Relaxed surfaces of CaZrMoP3O12 (R3c)

Miller indices refer to the conventional cell with roughly a = 8.8 Å, c = 22.4 Å. A slab's termination, or an adsorbate's site, needn't be the most stable one. Unless it was free, the lattice is the bulk crystal's, which may come from another functional.

A (10-14) slab (6 Ca, 6 Mo, 72 O, 18 P and 6 Zr atoms), relaxed in r2SCAN+U with the first 40 atoms held:
108
Lattice="8.8161 0 0 0 12.6284 0 0 0 28.4636" pbc="T T F"
O 5.044 0.109 11.918
O 3.772 6.423 11.918
O 0.705 0.409 12.028
O 8.111 6.723 12.028
O 0.867 2.845 12.273
Mo 0 4.734 12.337
O 7.949 9.159 12.273
Mo 0 11.048 12.337
O 2.85 1.397 12.863
P 1.304 1.539 12.88
O 5.966 7.711 12.863
P 7.512 7.853 12.88
O 7.03 4.127 13.214
O 1.786 10.441 13.214
O 5.33 2.284 13.514
O 3.486 8.598 13.514
O 0.918 5.338 14.103
O 7.898 11.652 14.103
P 6.211 3.355 14.213
P 2.605 9.669 14.213
Ca 4.408 0.156 14.274
Ca 4.408 6.47 14.274
O 0.889 1.412 14.361
O 7.927 7.726 14.361
O 5.286 4.354 14.924
O 3.53 10.668 14.924
O 7.089 2.581 15.22
O 1.727 8.896 15.22
P 1.301 5.175 15.55
P 7.515 11.489 15.55
O 2.825 5.338 15.647
O 5.991 11.653 15.647
Zr 0 1.977 16.093
O 0.838 3.823 16.131
Zr 0 8.291 16.093
O 7.978 10.137 16.131
O 0.636 6.264 16.436
O 8.18 12.578 16.436
O 3.703 0.25 16.546
O 5.113 6.564 16.546
O 3.942 0.305 7.705
O 4.868 6.619 7.704
O 3.628 2.794 7.754
O 5.186 9.108 7.757
Mo 4.5 4.616 8.124
Mo 4.312 10.929 8.125
O 1.668 1.23 8.267
P 3.151 1.447 8.344
O 7.144 7.542 8.263
P 5.662 7.76 8.343
O 6.409 4.16 8.484
O 2.403 10.473 8.482
O 7.834 2.222 9.293
O 0.977 8.537 9.293
O 3.425 5.365 9.631
O 5.39 11.678 9.631
Ca 0.197 0.418 9.693
P 7.073 3.44 9.693
Ca 8.615 6.733 9.691
P 1.741 9.753 9.692
O 3.516 1.524 9.888
O 5.301 7.834 9.889
O 7.935 4.515 10.394
O 0.882 10.829 10.395
O 5.923 3.022 10.662
O 2.893 9.333 10.658
P 3.052 5.312 11.11
P 5.763 11.625 11.11
O 1.546 5.546 11.166
O 7.269 11.858 11.165
Zr 4.37 2.153 11.531
Zr 4.445 8.467 11.531
O 3.462 3.985 11.763
O 5.352 10.299 11.764
O 3.431 2.693 16.515
O 5.384 9.007 16.515
Mo 4.33 4.531 16.842
Mo 4.486 10.845 16.842
O 1.525 1.231 17.349
P 3.042 1.432 17.251
O 7.292 7.546 17.349
P 5.774 7.746 17.251
O 7.859 2.162 18.05
O 0.958 8.475 18.05
O 5.582 3.306 18.292
O 3.235 9.62 18.292
O 3.323 5.267 18.56
O 5.494 11.58 18.559
O 3.488 1.545 18.736
Ca 0.426 6.143 18.746
O 5.329 7.859 18.736
Ca 8.394 12.459 18.746
P 7.073 3.228 18.829
P 1.744 9.541 18.83
O 7.72 4.563 18.869
O 1.097 10.877 18.871
Zr 4.74 2.267 20.05
P 3.181 5.31 20.095
Zr 4.078 8.582 20.05
P 5.638 11.624 20.093
O 6.754 2.582 20.219
O 2.064 8.895 20.219
O 1.715 5.376 20.429
O 7.104 11.689 20.426
O 4.923 0.28 20.657
O 3.878 4.01 20.678
O 3.896 6.595 20.658
O 4.941 10.324 20.678

A (11-20) slab (6 Ca, 6 Mo, 72 O, 18 P and 6 Zr atoms), relaxed in r2SCAN+U:
108
Lattice="9.0418 0 0 0.4458 12.6205 0 0 0 29.5365" pbc="T T F"
O 5.519 10.273 7.762
O 1.813 1.884 7.892
O 3.225 9.307 8.657
P 4.735 9.741 8.868
O 7.564 3.64 9.038
O 0.876 4.869 9.053
P 1.704 1.349 9.245
O 5.376 8.326 9.404
O 2.793 12.558 9.461
P 8.477 4.769 9.564
O 7.754 6.141 9.569
Ca 3.333 7.225 9.554
O 0.205 1.321 9.782
O 4.557 10.649 10.139
Mo 2.453 10.689 10.307
O 2.425 2.177 10.381
Zr 7.193 8.024 10.398
O 6.9 0.01 10.626
Zr 7.671 2.13 10.57
O 7.291 10.025 10.649
O 0.422 11.182 10.731
Ca 4.284 0.328 10.861
Mo 1.833 4.095 10.933
O 8.714 4.166 11.021
O 5.607 2.425 11.084
O 1.897 6.285 11.148
O 2.361 8.658 11.146
P 8.032 11.32 11.182
O 3.893 4.273 11.35
O 9.004 7.902 11.4
P 1.418 7.612 11.762
O 6.167 7.284 11.904
O 2.927 11.777 12.04
P 4.783 3.283 12.105
O 8.283 2.147 12.546
O 7.879 11.395 12.704
O 3.948 2.21 12.875
O 1.564 3.248 12.935
O 5.705 4.026 13.046
O 1.567 7.549 13.288
P 6.136 7.624 13.423
P 3.445 11.492 13.446
O 4.961 11.655 13.431
P 0.139 2.948 13.49
O 6.657 9.011 13.63
O 4.662 7.5 13.84
O 8.559 4.26 13.977
O 3.048 10.093 13.961
O 7.018 6.607 14.156
O 2.735 12.543 14.338
Mo 6.732 10.931 14.396
Zr 2.733 2.004 14.582
O 0.526 2.041 14.673
Mo 6.62 4.61 14.826
Zr 3.044 8.243 14.769
Ca 0.225 6.359 14.912
O 8.661 10.461 15.158
O 6.777 0.224 15.28
O 4.511 1.341 15.346
O 2.583 6.241 15.405
O 2.932 3.805 15.486
Ca 0.564 12.597 15.504
O 6.653 2.685 15.628
O 1.119 8.472 15.644
P 5.933 1.375 15.848
O 4.923 5.339 15.797
P 3.45 5.13 16.041
P 9.369 9.646 16.226
O 5.872 10.359 16.324
O 7.802 5.38 16.457
O 3.924 8.776 16.514
O 2.071 1.321 16.582
O 1.295 10.675 16.86
O 8.378 8.966 17.17
P 4.984 9.621 17.301
O 5.836 1.187 17.416
O 3.271 5.222 17.564
O 8.935 0.976 17.719
P 1.417 1.282 17.956
P 7.99 5.2 17.984
O 5.75 8.608 18.204
O 4.23 10.646 18.2
O 0.426 5.326 18.27
O 7.484 3.796 18.394
O 2.02 0.098 18.741
O 1.479 2.587 18.723
O 7.171 6.318 18.711
Zr 7.233 1.775 18.752
Mo 2.141 10.574 18.77
Ca 4.788 6.229 19.042
Mo 2.147 4.516 19.128
Zr 7.807 8.599 19.054
O 9.107 10.456 19.242
Ca 4.415 0.152 19.301
O 7.408 12.393 19.462
O 2.559 8.856 19.626
O 4.111 4.072 19.766
O 2.586 6.44 19.815
O 0.353 7.706 19.811
O 5.862 2.253 20.005
O 7.064 10.044 20.293
P 8.128 11.225 20.255
P 1.827 7.692 20.41
O 3.583 1.745 20.573
P 4.554 2.901 20.769
O 8.773 11.679 21.479
O 1.869 7.793 21.861
O 4.937 3.422 22.076

A (01-12) slab (4 Ca, 4 Mo, 48 O, 12 P and 4 Zr atoms), relaxed in r2SCAN+U with the first 26 atoms held:
72
Lattice="8.8161 0 0 0 9.0418 0 0 0 27.6405" pbc="T T F"
O 3.53 4.237 11.728
O 0.878 8.758 11.728
Mo 4.408 2.314 12.017
Mo 0 6.835 12.017
P 7.515 3.64 12.571
P 5.709 8.161 12.571
O 5.326 0.571 12.683
O 5.991 3.549 12.738
O 7.898 5.092 12.683
O 7.233 8.07 12.738
O 8.18 2.793 13.691
O 5.044 7.314 13.691
Ca 0 0.44 13.82
Ca 4.408 4.961 13.82
O 3.703 2.693 13.994
O 0.705 7.214 13.994
O 1.558 1.894 15.011
O 2.85 6.415 15.011
O 3.519 0.397 15.079
O 0.889 4.918 15.079
P 3.104 1.882 15.153
P 1.304 6.403 15.153
Zr 0 3.207 15.705
Zr 4.408 7.728 15.705
O 7.894 1.274 15.921
O 5.33 5.795 15.921
O 7.999 6.835 7.511
O 4.942 2.041 7.557
Ca 8.094 8.755 8.592
P 5.642 1.567 8.75
O 7.256 1.813 8.663
O 7.973 4.607 8.725
P 7.515 6.075 8.717
O 5.969 6.123 8.801
O 5.663 8.988 8.826
Zr 8.775 2.963 9.505
Zr 4.515 7.369 9.49
O 0.921 1.041 9.611
O 3.368 5.695 9.667
O 1.685 3.89 10.001
O 8.074 6.83 9.968
O 2.777 8.463 9.977
O 5.23 2.083 10.112
P 1.847 0.394 10.724
P 2.575 4.921 10.739
O 7.947 2.969 11.243
O 5.279 7.457 11.264
O 2.581 1.459 11.482
O 1.749 5.884 11.556
O 7.003 4.029 16.116
O 6.126 8.641 16.096
O 3.523 2.605 16.411
O 0.871 7.149 16.384
P 6.982 0.569 16.97
P 6.248 5.069 16.959
O 0.771 3.368 17.496
O 6.111 1.597 17.644
O 3.683 7.686 17.611
O 7.164 6.01 17.69
O 5.291 4.396 17.97
O 7.768 8.823 17.984
Mo 4.352 2.457 18.248
Mo 0.099 7.127 18.237
O 1.405 5.501 18.654
O 1.58 8.435 18.8
P 1.217 3.946 18.898
P 3.093 8.399 18.947
O 3.66 0.758 19.024
O 2.73 3.534 19.089
Ca 3.682 5.615 19.09
O 0.3 3.599 19.981
O 3.568 7.533 20.084

A (11-26) slab (8 Ca, 8 Mo, 96 O, 24 P and 8 Zr atoms), relaxed in r2SCAN+U with the first 57 atoms held:
144
Lattice="12.6284 0 0 -6.1546 13.9746 0 0 0 28.1752" pbc="T T F"
P 3.515 1.233 11.827
P -0.82 11.079 11.825
O 3.004 6.917 11.935
O 1.556 4.85 12.018
O 0.569 7.15 12.114
O 2.444 2.293 12.203
O -0.657 9.606 12.226
O 1.731 13.536 12.242
O 2.901 10.783 12.275
O 5.657 13.647 12.476
O -4.583 11.853 12.817
O 4.287 0.781 13.037
O 7.87 1.902 13.025
O 4.673 9.172 13.138
O -0.657 11.909 13.07
O 6.583 4.283 13.211
O 5.658 6.61 13.249
O 4.142 4.573 13.433
P 8.012 0.433 13.509
P 3.674 10.278 13.511
O 0.269 3.08 13.622
Zr 2.296 3.792 13.74
Zr 8.61 3.792 13.74
O -1.641 7.511 13.705
P 5.494 5.199 13.834
O 10.456 2.987 13.975
O 9.215 5.709 14.008
Ca 0.475 8.552 14.037
Ca 6.789 8.552 14.037
O 9.319 0.216 14.225
O 4.446 11.376 14.192
P -4.457 11.94 14.352
Mo -1.261 13.349 14.444
Mo 5.053 13.349 14.444
O 6.883 0.142 14.509
O 2.603 9.67 14.457
P -0.82 2.737 14.675
P -2.64 6.865 14.677
O -3.15 12.549 14.786
O -4.598 10.482 14.868
O -5.586 12.782 14.965
O 11.972 1.263 15.076
O 2.901 2.44 15.125
O 1.731 5.194 15.092
O 8.917 7.925 15.054
O 5.657 5.305 15.326
O 8.045 3.511 15.667
O -0.657 3.566 15.92
O -1.868 6.413 15.887
O 1.716 7.534 15.876
O 4.673 0.829 15.988
O 0.428 9.915 16.061
O -0.497 12.242 16.1
O -2.013 10.205 16.284
P 3.674 1.935 16.361
P 1.858 6.065 16.359
O 6.742 8.712 16.472
O -1.085 8.936 7.162
O 0.283 6.831 7.618
O -2.278 6.768 7.766
O 4.609 10.06 7.752
P -0.998 7.733 7.985
O 6.723 6.012 8.065
O 4.125 5.957 8.178
Zr 2.2 6.791 8.206
O 2.641 8.597 8.419
Zr 8.673 6.328 8.684
P 5.467 5.529 8.877
P 3.744 9.709 8.872
O 5.569 4.037 9.071
O 9.051 4.387 9.282
O 2.797 10.851 9.382
O -0.911 7.947 9.519
O 8.073 7.988 9.56
O 1.613 6.189 9.985
O 4.382 9.09 10.118
O 5.53 6.18 10.282
O 7.971 10.317 10.281
O 11.805 1.067 10.402
O 6.653 12.756 10.406
P 9.81 4.615 10.623
O 4.112 13.032 10.608
O -1.439 4.074 10.743
O 9.811 6.185 10.653
P 8.069 8.889 10.8
O 4.487 1.878 10.864
O 0.339 11.443 10.862
Zr 2.32 12.049 10.871
Zr -4.114 12.157 10.921
Ca 6.24 3.176 10.987
P 5.49 13.648 10.955
O -2.171 11.369 11.147
O 2.728 0.077 11.155
Ca 0.248 2.764 11.234
P 1.701 6.303 11.523
Mo 4.91 7.726 11.527
Mo -1.487 7.786 11.467
O 8.846 4.08 11.705
O 6.879 8.556 11.717
O -3.32 8.689 11.66
Zr -3.851 9.464 16.529
Zr 2.497 9.467 16.553
P -0.655 10.852 16.633
O 4.864 13.155 16.628
O 4.282 8.461 16.749
Ca 0.788 0.189 16.827
Ca 6.956 0.383 16.754
O 4.493 3.053 17.028
O 3.418 11.116 17.059
P 8.104 3.505 17.199
Mo -1.333 4.999 17.184
Mo 5.003 4.97 17.178
O 3.11 5.833 17.175
O 2.605 1.414 17.299
O 0.669 5.764 17.324
P 5.619 8.322 17.46
P 3.795 12.572 17.547
O 8.076 2.122 17.743
O 9.311 4.406 17.665
O 2.519 13.33 17.665
O 6.913 4.345 17.777
O 5.85 6.855 17.887
O -3.226 7.991 17.989
O -4.329 10.68 17.996
O -0.479 10.978 18.15
O 1.784 9.093 18.502
Ca 7.885 6.15 18.642
O 5.714 9.138 18.747
O -4.702 13.044 18.674
O -1.513 6.354 18.834
O 4.479 12.374 18.941
Ca 0.621 7.149 19.176
P -4.404 11.683 19.204
P -2.431 7.541 19.254
O -1.386 8.583 19.732
Mo 5.176 10.756 19.803
Mo -1.229 10.623 19.925
O -3.032 11.546 19.933
P 1.932 9.471 20.064
O 7.145 11.172 20.174
O 9.185 7.09 20.264
O 3.249 10.176 20.293
O 0.76 10.386 20.455
O 1.806 8.117 20.741
